Relaxed structures: Fm-3m ScAs(100) on I41/amd HfSiO4(101)

6 cells of ScAs(100) on 3 of HfSiO4(101), with [001] along [1-1-1]; the film is strained by +1.6% and −4.4% in the plane and +0.7% along its normal. The learned potential PET-MAD placed the film on the substrate, for up to three pairs of terminations. DFT then relaxed up to 6 Å on each side of the interface, with the rest of the substrate held and the rest of the film rigid, and the same atoms of each slab alone.

The interface (30 As, 30 Hf, 120 O, 30 Sc and 30 Si atoms), relaxed in r2SCAN+rVV10:
240
Lattice="5.5123 0 0 -0.6751 15.8135 0 0 0 48" pbc="T T F"
O -0.031 1.599 6.912
O 3.131 4.772 6.911
O 1.581 6.87 6.912
O 4.744 10.043 6.911
O 3.194 12.141 6.912
O 0.844 15.314 6.911
Hf 4.502 3.33 7.082
Hf 0.602 8.601 7.082
Hf 2.214 13.872 7.082
O 2.877 2.126 7.371
O 4.489 7.397 7.371
O 0.589 12.668 7.371
Si 0.278 0.205 7.652
O 0.549 4.485 7.729
Si 1.891 5.476 7.652
O 2.162 9.757 7.729
Si 3.503 10.747 7.652
O 3.774 15.028 7.729
Si 2.955 2.187 8.949
Si 4.567 7.458 8.949
Si 0.667 12.729 8.949
O 4.289 3.175 9.095
O 0.389 8.446 9.095
O 2.001 13.717 9.095
O 0.404 0.3 9.331
O 2.016 5.571 9.331
O 3.629 10.842 9.331
O 3.137 0.805 9.759
O 1.688 2.768 9.759
O 4.75 6.077 9.759
O 3.301 8.039 9.759
O 0.85 11.348 9.759
O 4.913 13.31 9.759
Hf 0.305 4.306 10.047
Hf 1.918 9.577 10.047
Hf 3.53 14.848 10.047
Hf 1.39 1.03 11.12
Hf 3.002 6.301 11.12
Hf 4.614 11.572 11.12
O -0.039 2.537 11.469
O 4.026 4.492 11.47
O 1.573 7.808 11.469
O 0.126 9.763 11.47
O 3.186 13.079 11.469
O 1.739 15.034 11.47
O 1.267 5.015 11.733
O 2.879 10.287 11.733
O 4.491 15.558 11.733
O 2.858 2.115 12.223
Si 4.162 3.079 12.243
O 4.47 7.386 12.223
Si 0.262 8.351 12.243
O 0.57 12.657 12.223
Si 1.875 13.622 12.243
Si 1.406 5.118 13.346
Si 3.018 10.39 13.346
Si 4.631 15.661 13.346
O 1.097 0.812 13.365
O 2.71 6.083 13.365
O 4.322 11.354 13.365
O 4.301 3.182 13.856
O 0.401 8.454 13.856
O 2.014 13.725 13.856
O 4.002 0.392 14.142
O 1.545 3.712 14.142
O 0.102 5.663 14.142
O 3.158 8.983 14.142
O 1.714 10.934 14.142
O 4.77 14.255 14.142
Hf 2.55 1.886 14.449
Hf 4.162 7.158 14.449
Hf 0.262 12.429 14.449
Hf 5.306 3.925 15.551
Hf 1.406 9.197 15.551
Hf 3.018 14.468 15.551
O 2.241 0.149 15.858
O 0.798 2.1 15.858
O 3.854 5.42 15.858
O 2.41 7.371 15.858
O -0.046 10.691 15.858
O 4.023 12.642 15.858
O 3.554 2.63 16.144
O 5.167 7.901 16.144
O 1.267 13.172 16.144
O 1.246 5 16.635
O 2.858 10.271 16.635
O 4.47 15.542 16.635
Si 0.937 0.693 16.654
Si 2.55 5.965 16.654
Si 4.162 11.236 16.654
Si 3.693 2.733 17.757
O 4.997 3.697 17.777
Si -0.207 8.004 17.757
O 1.097 8.969 17.777
Si 1.406 13.275 17.757
O 2.71 14.24 17.777
O 1.076 0.797 18.267
O 2.689 6.068 18.267
O 4.301 11.339 18.267
O 3.833 1.326 18.554
O 2.389 3.277 18.554
O -0.067 6.598 18.554
O 4.002 8.548 18.554
O 1.545 11.869 18.554
O 0.102 13.819 18.554
Hf 0.937 4.772 18.86
Hf 2.55 10.043 18.86
Hf 4.162 15.314 18.86
Hf 2.081 1.54 19.963
Hf 3.693 6.811 19.963
Hf -0.207 12.082 19.963
O 0.629 3.034 20.269
O 4.698 4.985 20.269
O 2.241 8.305 20.269
O 0.798 10.256 20.269
O 3.854 13.577 20.269
O 2.41 15.527 20.269
O 0.329 0.244 20.555
O 1.942 5.515 20.555
O 3.554 10.786 20.555
O 3.533 2.614 21.046
O 5.146 7.885 21.046
O 1.246 13.156 21.046
Si 4.837 3.579 21.066
Si 0.937 8.85 21.066
Si 2.55 14.121 21.066
Si 0.469 0.347 22.169
O 1.773 1.312 22.188
Si 2.081 5.618 22.169
O 3.385 6.583 22.188
Si 3.693 10.889 22.169
O 4.997 11.854 22.188
O 4.965 3.661 22.682
O 1.052 8.954 22.698
O 2.691 14.23 22.671
O 2.198 4.191 22.934
O 0.777 6.169 22.942
O -0.078 14.738 22.931
O 4.673 0.89 22.961
O 3.829 9.486 22.959
O 2.38 11.433 22.956
Hf 3.218 2.397 23.31
Hf 4.84 7.666 23.289
Hf 0.944 12.927 23.273
Hf 0.449 4.409 24.346
Hf 3.702 14.976 24.337
Hf 2.028 9.664 24.394
O 4.55 5.936 24.605
O 3.046 7.872 24.61
O 2.979 0.678 24.746
O 1.457 2.568 24.701
O 0.618 11.194 24.695
O 4.702 13.154 24.697
O 4.144 3.296 25.038
O 1.999 13.719 24.963
O 0.247 8.318 25.155
O 1.965 5.486 25.317
O 0.379 0.153 25.367
Si 3.259 6.485 25.398
O 3.523 10.759 25.389
Si 1.65 1.187 25.545
Si 4.825 11.742 25.48
O 0.303 4.197 26.586
O 1.712 9.448 26.64
Si 2.012 13.767 26.585
Si 4.453 3.27 26.656
Si 0.39 8.454 26.816
O 3.317 14.7 26.864
O 3.388 6.566 26.971
O 4.615 1.768 27.107
O 4.885 11.82 27.095
O 1.713 1.218 27.159
O 2.099 12.283 27.244
O 0.625 14.223 27.25
Hf 1.835 5.322 27.429
Hf 0.038 0.077 27.521
Hf 3.162 10.57 27.517
O 4.623 9.159 27.559
O 3.42 3.99 27.708
O 0.812 7.112 27.697
Sc 0.516 12.483 28.722
Sc 3.934 4.188 29.887
As 1.143 4.328 29.93
As 1.336 9.778 29.885
As 4.155 1.467 29.998
As 3.824 6.837 30.033
Sc 1.083 7.098 29.997
As 3.648 12.054 29.958
As 0.577 14.838 30.037
Sc 1.415 1.653 30.156
Sc 4.114 9.421 30.218
Sc 3.336 14.648 30.295
As 3.991 4.22 32.724
As 1.363 1.631 32.795
Sc 4.118 1.602 32.79
Sc 1.233 4.289 32.765
As 1.14 6.919 32.758
Sc 3.903 6.851 32.77
As 3.888 9.499 32.829
Sc 1.134 9.58 32.763
Sc 3.708 12.113 32.796
As 0.939 12.174 32.794
Sc 0.729 14.762 32.835
As 3.494 14.756 32.858
Sc 1.371 1.608 35.534
As 4.127 1.608 35.534
As 1.258 4.243 35.534
Sc 4.014 4.243 35.534
Sc 1.146 6.879 35.534
As 3.902 6.879 35.534
As 1.033 9.514 35.534
Sc 3.789 9.514 35.534
Sc 0.921 12.15 35.534
As 3.677 12.15 35.534
As 0.808 14.786 35.534
Sc 3.564 14.786 35.534
As 1.369 1.61 38.264
Sc 4.13 1.611 38.286
Sc 1.262 4.246 38.286
As 4.012 4.245 38.264
As 1.144 6.881 38.264
Sc 3.905 6.882 38.286
Sc 1.037 9.517 38.286
As 3.787 9.517 38.264
As 0.919 12.152 38.264
Sc 3.68 12.153 38.286
Sc 0.812 14.789 38.286
As 3.562 14.788 38.264
Sc 1.369 1.613 40.917
Sc 4.012 4.248 40.917
Sc 1.143 6.884 40.917
Sc 3.787 9.52 40.917
Sc 0.918 12.155 40.917
Sc 3.562 14.791 40.917
As 4.127 1.611 41.112
As 1.258 4.247 41.112
As 3.902 6.883 41.112
As 1.034 9.518 41.112
As 3.677 12.154 41.112
As 0.808 14.789 41.112

The strained slab of Fm-3m ScAs(100) alone (30 As and 30 Sc atoms), relaxed in r2SCAN+rVV10:
60
Lattice="5.5123 0 0 -0.6751 15.8135 0 0 0 25.6" pbc="T T F"
As 4.103 1.593 7.225
As 1.234 4.229 7.225
As 3.878 6.864 7.225
As 1.011 9.499 7.224
As 3.654 12.136 7.225
As 0.785 14.771 7.226
Sc 1.343 1.595 7.419
Sc 3.988 4.23 7.42
Sc 1.118 6.866 7.42
Sc 3.764 9.502 7.418
Sc 0.894 12.136 7.419
Sc 3.538 14.773 7.42
Sc 4.103 1.592 10.046
Sc 1.234 4.227 10.045
Sc 3.878 6.863 10.044
Sc 1.009 9.498 10.046
Sc 3.653 12.133 10.044
Sc 0.784 14.77 10.044
As 1.346 1.593 10.07
As 3.99 4.228 10.07
As 1.121 6.863 10.069
As 3.765 9.499 10.069
As 0.896 12.135 10.069
As 3.54 14.77 10.069
Sc 1.349 1.591 12.798
As 4.105 1.591 12.798
As 1.236 4.226 12.798
Sc 3.993 4.226 12.798
Sc 1.124 6.862 12.798
As 3.88 6.862 12.798
As 1.011 9.497 12.798
Sc 3.767 9.497 12.798
Sc 0.899 12.133 12.798
As 3.655 12.133 12.798
As 0.786 14.768 12.798
Sc 3.542 14.768 12.798
As 1.347 1.593 15.528
As 3.99 4.228 15.528
As 1.122 6.864 15.528
As 3.765 9.499 15.528
As 0.897 12.135 15.528
As 3.54 14.771 15.528
Sc 4.109 1.593 15.55
Sc 1.24 4.229 15.55
Sc 3.883 6.864 15.55
Sc 1.015 9.5 15.55
Sc 3.658 12.136 15.55
Sc 0.79 14.771 15.55
Sc 1.347 1.596 18.181
Sc 3.99 4.231 18.181
Sc 1.122 6.867 18.181
Sc 3.765 9.502 18.181
Sc 0.896 12.138 18.181
Sc 3.54 14.774 18.181
As 4.105 1.594 18.376
As 1.237 4.23 18.376
As 3.88 6.865 18.376
As 1.012 9.501 18.376
As 3.655 12.137 18.376
As 0.786 14.772 18.376
